Relaxed structures: MoSe2 on WTeS

In the stack, the two sheets are strained by up to about 3% to share a cell.

The stack (Mo7S7Se14Te7W7), relaxed in r2SCAN+rVV10:
42
Lattice="8.8074 0 0 -4.4037 7.6274 0 0 0 24.1224" pbc="T T F"
Te 3.775 0.726 6.992
Te 0.629 1.816 6.991
Te 6.291 2.906 6.992
Te 3.146 3.995 6.992
Te 0 5.085 6.992
Te -3.146 6.175 6.991
Te 2.517 7.264 6.991
W -0.001 0 8.894
W 5.662 1.09 8.897
W 2.516 2.179 8.896
W -0.629 3.269 8.896
W 5.033 4.358 8.896
W 1.887 5.448 8.895
W -1.257 6.538 8.896
S 3.773 0.729 10.381
S 0.625 1.817 10.378
S 6.293 2.906 10.383
S 3.147 3.994 10.381
S 0.001 5.086 10.384
S -3.143 6.176 10.371
S 2.515 7.26 10.378
Se 7.231 0.538 13.812
Se 1.573 1.622 13.812
Se 4.712 2.712 13.807
Se -0.949 3.8 13.807
Se 2.195 4.894 13.809
Se 5.34 5.979 13.818
Se -0.319 7.069 13.809
Mo 0.31 0.171 15.464
Mo 3.456 1.259 15.464
Mo 6.601 2.35 15.463
Mo 0.939 3.439 15.463
Mo 4.083 4.528 15.464
Mo -1.577 5.617 15.463
Mo 1.568 6.708 15.463
Se 7.23 0.533 17.116
Se 1.568 1.623 17.115
Se 4.714 2.713 17.115
Se -0.948 3.802 17.115
Se 2.197 4.891 17.115
Se 5.343 5.981 17.116
Se -0.319 7.071 17.115
